Relaxed surfaces of V3Ni9Cu3Ga (P21/m)

Miller indices refer to the conventional cell with roughly a = 4.4 Å, b = 5.0 Å, c = 16.6 Å, beta = 96.4°. A slab's termination, or an adsorbate's site, needn't be the most stable one. Unless it was free, the lattice is the bulk crystal's, which may come from another functional.

A (001) slab (6 Cu, 2 Ga, 18 Ni and 6 V atoms), relaxed in RPBE:
32
Lattice="4.4641 0 0 0 5.0656 0 0 0 29.217" pbc="T T F"
Ga 1.912 1.266 7.277
Cu 4.159 2.541 7.342
Cu 1.929 3.799 7.277
Cu 4.159 5.057 7.342
Ni 3.39 1.266 9.474
Ni 1.142 2.535 9.467
V 3.38 3.799 9.515
Ni 1.142 5.064 9.467
V 0.355 1.266 11.482
Ni 2.594 2.534 11.525
Ni 0.372 3.799 11.511
Ni 2.594 5.064 11.525
Ni 4.045 0 13.572
Ni 1.807 1.266 13.583
Ni 4.045 2.533 13.572
V 1.812 3.799 13.603
Ni 1.02 0 15.645
V 3.253 1.266 15.614
Ni 1.02 2.533 15.645
Ni 3.258 3.799 15.634
Ni 2.472 0.001 17.692
Ni 0.23 1.266 17.706
Ni 2.472 2.532 17.692
V 0.247 3.799 17.735
Ni 3.924 0.002 19.75
V 1.686 1.266 19.702
Ni 3.924 2.531 19.75
Ni 1.676 3.799 19.743
Cu 0.907 0.008 21.875
Cu 3.137 1.266 21.94
Cu 0.907 2.524 21.875
Ga 3.154 3.799 21.94

A (001) slab with H added as an adsorbate (12 Cu, 4 Ga, 1 H, 36 Ni and 12 V atoms), relaxed in RPBE with the first 32 atoms held:
65
Lattice="4.4641 5.0656 0 -4.4641 5.0656 0 0 0 29.217" pbc="T T F"
Cu -2.536 3.799 6.027
Cu 1.929 3.799 6.027
Ga -2.552 6.332 6.027
Ga 1.912 6.332 6.027
Cu -0.305 2.541 6.092
Cu -0.305 5.057 6.092
Cu 4.159 5.057 6.092
Cu -0.305 7.607 6.092
Ni -1.074 1.266 8.224
Ni 1.142 2.535 8.217
Ni -3.322 5.064 8.217
Ni 1.142 5.064 8.217
Ni -1.074 6.332 8.224
Ni 1.142 7.6 8.217
V -1.085 3.799 8.265
V -1.085 8.865 8.265
V 0.355 1.266 10.232
V 0.355 6.332 10.232
Ni -1.87 2.534 10.275
Ni 0.372 3.799 10.261
Ni -1.87 5.064 10.275
Ni 2.594 5.064 10.275
Ni -1.87 7.599 10.275
Ni 0.372 8.865 10.261
Ni -0.419 2.533 12.322
Ni -0.419 5.066 12.322
Ni 4.045 5.066 12.322
Ni -2.657 6.332 12.333
Ni 1.807 6.332 12.333
Ni -0.419 7.598 12.322
V -2.652 3.799 12.353
V 1.812 3.799 12.353
Ni 1.02 2.532 14.399
Ni -1.204 3.801 14.385
Ni 3.261 3.796 14.385
Ni -3.444 5.066 14.399
Ni 1.022 5.064 14.392
V -1.214 6.331 14.359
V 3.256 6.331 14.358
Ni 1.022 7.599 14.392
Ni -1.998 2.533 16.439
Ni 2.466 5.064 16.439
Ni 0.219 6.331 16.444
Ni 0.225 1.266 16.461
V 0.243 3.797 16.491
Ni -1.997 5.065 16.451
Ni -1.997 7.598 16.452
V 0.243 8.865 16.491
V 1.689 6.331 18.391
Ni -0.55 2.524 18.507
Ni -2.787 3.79 18.515
Ni 1.677 3.807 18.515
Ni -0.528 5.076 18.506
Ni 3.914 5.073 18.507
V -2.777 6.331 18.458
Ni -0.528 7.586 18.507
Cu 0.89 2.525 20.633
Cu -3.574 5.073 20.633
Cu 0.909 5.077 20.641
Cu 0.909 7.587 20.641
Ga -1.297 3.825 20.662
Ga 3.167 3.773 20.662
Cu -1.361 6.332 20.68
Cu 3.13 6.332 20.726
H 1.605 6.332 21.608

A (001) slab with H added as an adsorbate (12 Cu, 4 Ga, 1 H, 36 Ni and 12 V atoms), relaxed in RPBE with the first 32 atoms held:
65
Lattice="4.4641 5.0656 0 -4.4641 5.0656 0 0 0 29.217" pbc="T T F"
Cu -2.536 3.799 6.027
Cu 1.929 3.799 6.027
Ga -2.552 6.332 6.027
Ga 1.912 6.332 6.027
Cu -0.305 2.541 6.092
Cu -0.305 5.057 6.092
Cu 4.159 5.057 6.092
Cu -0.305 7.607 6.092
Ni -1.074 1.266 8.224
Ni 1.142 2.535 8.217
Ni -3.322 5.064 8.217
Ni 1.142 5.064 8.217
Ni -1.074 6.332 8.224
Ni 1.142 7.6 8.217
V -1.085 3.799 8.265
V -1.085 8.865 8.265
V 0.355 1.266 10.232
V 0.355 6.332 10.232
Ni -1.87 2.534 10.275
Ni 0.372 3.799 10.261
Ni -1.87 5.064 10.275
Ni 2.594 5.064 10.275
Ni -1.87 7.599 10.275
Ni 0.372 8.865 10.261
Ni -0.419 2.533 12.322
Ni -0.419 5.066 12.322
Ni 4.045 5.066 12.322
Ni -2.657 6.332 12.333
Ni 1.807 6.332 12.333
Ni -0.419 7.598 12.322
V -2.652 3.799 12.353
V 1.812 3.799 12.353
Ni 1.022 2.533 14.393
Ni -1.203 3.797 14.384
Ni 3.261 3.801 14.384
Ni -3.442 5.065 14.393
Ni 1.021 5.066 14.395
V -1.207 6.332 14.361
V 3.252 6.332 14.362
Ni 1.021 7.598 14.395
Ni 0.22 1.266 16.445
Ni -1.994 5.065 16.44
Ni -1.994 7.599 16.44
Ni -2.006 2.536 16.45
V 0.245 3.797 16.479
Ni 2.458 5.063 16.45
Ni 0.228 6.332 16.454
V 0.245 8.868 16.479
V -2.766 6.332 18.411
Ni -0.541 2.528 18.49
Ni -2.795 3.824 18.521
Ni 1.669 3.775 18.521
Ni -0.525 5.067 18.492
Ni 3.923 5.07 18.491
V 1.711 6.332 18.458
Ni -0.525 7.597 18.492
Cu 0.93 5.079 20.631
Cu -1.291 6.333 20.646
Cu 0.93 7.586 20.631
Cu 0.91 2.529 20.653
Ga -1.304 3.811 20.651
Ga 3.16 3.789 20.651
Cu -3.554 5.07 20.654
Cu 3.161 6.333 20.76
H 0.284 1.267 21.643

A (001) slab with H added as an adsorbate (12 Cu, 4 Ga, 1 H, 36 Ni and 12 V atoms), relaxed in RPBE with the first 32 atoms held:
65
Lattice="4.4641 5.0656 0 -4.4641 5.0656 0 0 0 29.217" pbc="T T F"
Cu -2.536 3.799 6.027
Cu 1.929 3.799 6.027
Ga -2.552 6.332 6.027
Ga 1.912 6.332 6.027
Cu -0.305 2.541 6.092
Cu -0.305 5.057 6.092
Cu 4.159 5.057 6.092
Cu -0.305 7.607 6.092
Ni -1.074 1.266 8.224
Ni 1.142 2.535 8.217
Ni -3.322 5.064 8.217
Ni 1.142 5.064 8.217
Ni -1.074 6.332 8.224
Ni 1.142 7.6 8.217
V -1.085 3.799 8.265
V -1.085 8.865 8.265
V 0.355 1.266 10.232
V 0.355 6.332 10.232
Ni -1.87 2.534 10.275
Ni 0.372 3.799 10.261
Ni -1.87 5.064 10.275
Ni 2.594 5.064 10.275
Ni -1.87 7.599 10.275
Ni 0.372 8.865 10.261
Ni -0.419 2.533 12.322
Ni -0.419 5.066 12.322
Ni 4.045 5.066 12.322
Ni -2.657 6.332 12.333
Ni 1.807 6.332 12.333
Ni -0.419 7.598 12.322
V -2.652 3.799 12.353
V 1.812 3.799 12.353
Ni 1.021 2.533 14.395
Ni -1.205 3.799 14.385
Ni 3.258 3.799 14.381
Ni -3.442 5.066 14.394
Ni 1.021 5.065 14.395
V -1.209 6.332 14.368
V 3.255 6.332 14.368
Ni 1.022 7.598 14.394
Ni -1.987 2.528 16.444
Ni -1.987 5.07 16.444
Ni 2.473 5.066 16.443
Ni -1.991 7.598 16.443
Ni 0.233 1.267 16.457
V 0.248 3.799 16.486
Ni 0.233 6.331 16.457
V 0.251 8.865 16.479
Ni -0.532 2.528 18.506
Ni -2.803 3.799 18.468
Ni 1.679 3.799 18.497
Ni -0.532 5.07 18.506
Ni 3.931 5.065 18.491
V -2.782 6.347 18.475
V 1.682 6.317 18.475
Ni -0.533 7.599 18.491
Ga -1.365 3.799 20.594
Cu -3.55 5.083 20.638
Cu 0.914 7.581 20.638
Cu 0.908 2.547 20.681
Ga 3.198 3.799 20.668
Cu 0.908 5.051 20.681
Cu 3.133 6.309 20.664
Cu -1.332 6.355 20.664
H 0.279 3.799 21.717

A (001) slab with S added as an adsorbate (12 Cu, 4 Ga, 36 Ni, 1 S and 12 V atoms), relaxed in RPBE with the first 32 atoms held:
65
Lattice="4.4641 5.0656 0 -4.4641 5.0656 0 0 0 29.217" pbc="T T F"
Cu -2.536 3.799 6.027
Cu 1.929 3.799 6.027
Ga -2.552 6.332 6.027
Ga 1.912 6.332 6.027
Cu -0.305 2.541 6.092
Cu -0.305 5.057 6.092
Cu 4.159 5.057 6.092
Cu -0.305 7.607 6.092
Ni -1.074 1.266 8.224
Ni 1.142 2.535 8.217
Ni -3.322 5.064 8.217
Ni 1.142 5.064 8.217
Ni -1.074 6.332 8.224
Ni 1.142 7.6 8.217
V -1.085 3.799 8.265
V -1.085 8.865 8.265
V 0.355 1.266 10.232
V 0.355 6.332 10.232
Ni -1.87 2.534 10.275
Ni 0.372 3.799 10.261
Ni -1.87 5.064 10.275
Ni 2.594 5.064 10.275
Ni -1.87 7.599 10.275
Ni 0.372 8.865 10.261
Ni -0.419 2.533 12.322
Ni -0.419 5.066 12.322
Ni 4.045 5.066 12.322
Ni -2.657 6.332 12.333
Ni 1.807 6.332 12.333
Ni -0.419 7.598 12.322
V -2.652 3.799 12.353
V 1.812 3.799 12.353
Ni 1.027 2.535 14.391
Ni -1.2 3.796 14.389
Ni 3.264 3.803 14.389
Ni -3.437 5.063 14.391
Ni 1.022 5.068 14.4
V -1.204 6.332 14.363
V 3.254 6.332 14.356
Ni 1.022 7.596 14.4
Ni 0.23 1.266 16.436
Ni -1.986 5.065 16.449
Ni -1.986 7.599 16.449
Ni -1.992 2.532 16.455
V 0.249 3.801 16.481
Ni 2.472 5.066 16.455
Ni 0.235 6.332 16.469
V 0.249 8.863 16.481
V -2.775 6.332 18.397
Ni -0.521 2.519 18.497
Ni -2.795 3.806 18.5
Ni 1.669 3.793 18.5
Ni -0.545 5.082 18.528
Ni 3.943 5.079 18.497
V 1.707 6.332 18.458
Ni -0.545 7.582 18.528
Ga -1.326 3.783 20.582
Ga 3.138 3.816 20.582
Cu 0.904 5.083 20.631
Cu 0.904 7.581 20.631
Cu 0.869 2.55 20.653
Cu -3.595 5.049 20.653
Cu 3.111 6.332 20.682
Cu -1.312 6.332 20.79
S -2.946 6.332 22.384

A (001) slab with S added as an adsorbate (12 Cu, 4 Ga, 36 Ni, 1 S and 12 V atoms), relaxed in RPBE with the first 32 atoms held:
65
Lattice="4.4641 5.0656 0 -4.4641 5.0656 0 0 0 29.217" pbc="T T F"
Cu -2.536 3.799 6.027
Cu 1.929 3.799 6.027
Ga -2.552 6.332 6.027
Ga 1.912 6.332 6.027
Cu -0.305 2.541 6.092
Cu -0.305 5.057 6.092
Cu 4.159 5.057 6.092
Cu -0.305 7.607 6.092
Ni -1.074 1.266 8.224
Ni 1.142 2.535 8.217
Ni -3.322 5.064 8.217
Ni 1.142 5.064 8.217
Ni -1.074 6.332 8.224
Ni 1.142 7.6 8.217
V -1.085 3.799 8.265
V -1.085 8.865 8.265
V 0.355 1.266 10.232
V 0.355 6.332 10.232
Ni -1.87 2.534 10.275
Ni 0.372 3.799 10.261
Ni -1.87 5.064 10.275
Ni 2.594 5.064 10.275
Ni -1.87 7.599 10.275
Ni 0.372 8.865 10.261
Ni -0.419 2.533 12.322
Ni -0.419 5.066 12.322
Ni 4.045 5.066 12.322
Ni -2.657 6.332 12.333
Ni 1.807 6.332 12.333
Ni -0.419 7.598 12.322
V -2.652 3.799 12.353
V 1.812 3.799 12.353
Ni 1.022 2.531 14.395
Ni -1.206 3.799 14.381
Ni 3.26 3.799 14.386
Ni -3.443 5.065 14.395
Ni 1.022 5.067 14.395
V -1.211 6.333 14.368
V 3.253 6.331 14.368
Ni 1.021 7.599 14.395
Ni -1.992 2.532 16.442
Ni -1.992 5.066 16.442
Ni 2.481 5.069 16.445
Ni -1.983 7.595 16.445
Ni 0.232 1.262 16.46
V 0.254 3.799 16.479
Ni 0.232 6.337 16.46
V 0.248 8.865 16.497
Ni -0.543 2.532 18.48
Ni -2.783 3.799 18.502
Ni 1.668 3.799 18.477
Ni -0.543 5.066 18.48
Ni 3.941 5.069 18.525
V -2.776 6.316 18.479
V 1.688 6.348 18.479
Ni -0.523 7.595 18.525
Cu 0.887 2.517 20.61
Ga -1.275 3.799 20.646
Ga 3.03 3.799 20.625
Cu 0.887 5.081 20.61
Cu -3.523 5.094 20.726
Cu -1.317 6.32 20.658
Cu 3.147 6.344 20.658
Cu 0.941 7.57 20.726
S 0.022 8.865 22.417

A (001) slab with S added as an adsorbate (12 Cu, 4 Ga, 36 Ni, 1 S and 12 V atoms), relaxed in RPBE with the first 32 atoms held:
65
Lattice="4.4641 5.0656 0 -4.4641 5.0656 0 0 0 29.217" pbc="T T F"
Cu -2.536 3.799 6.027
Cu 1.929 3.799 6.027
Ga -2.552 6.332 6.027
Ga 1.912 6.332 6.027
Cu -0.305 2.541 6.092
Cu -0.305 5.057 6.092
Cu 4.159 5.057 6.092
Cu -0.305 7.607 6.092
Ni -1.074 1.266 8.224
Ni 1.142 2.535 8.217
Ni -3.322 5.064 8.217
Ni 1.142 5.064 8.217
Ni -1.074 6.332 8.224
Ni 1.142 7.6 8.217
V -1.085 3.799 8.265
V -1.085 8.865 8.265
V 0.355 1.266 10.232
V 0.355 6.332 10.232
Ni -1.87 2.534 10.275
Ni 0.372 3.799 10.261
Ni -1.87 5.064 10.275
Ni 2.594 5.064 10.275
Ni -1.87 7.599 10.275
Ni 0.372 8.865 10.261
Ni -0.419 2.533 12.322
Ni -0.419 5.066 12.322
Ni 4.045 5.066 12.322
Ni -2.657 6.332 12.333
Ni 1.807 6.332 12.333
Ni -0.419 7.598 12.322
V -2.652 3.799 12.353
V 1.812 3.799 12.353
Ni 1.025 2.534 14.39
Ni -1.202 3.794 14.387
Ni 3.263 3.804 14.387
Ni -3.439 5.064 14.39
Ni 1.023 5.066 14.401
V -1.205 6.332 14.365
V 3.251 6.332 14.359
Ni 1.023 7.598 14.401
Ni 0.22 1.266 16.434
Ni -1.992 5.066 16.446
Ni -1.992 7.598 16.446
Ni -2 2.534 16.462
V 0.248 3.799 16.479
Ni 2.464 5.064 16.462
Ni 0.234 6.332 16.457
V 0.248 8.865 16.479
V -2.8 6.332 18.39
Ni -0.532 2.521 18.503
Ni -2.806 3.814 18.521
Ni 1.658 3.784 18.521
Ni -0.538 5.07 18.496
Ni 3.932 5.078 18.503
V 1.722 6.332 18.474
Ni -0.538 7.594 18.496
Ga -1.307 3.798 20.579
Ga 3.157 3.8 20.579
Cu 0.913 5.085 20.632
Cu 0.913 7.579 20.632
Cu 0.95 2.565 20.672
Cu -3.514 5.033 20.672
Cu -1.294 6.332 20.665
Cu 3.122 6.332 20.791
S 0.341 1.266 22.395
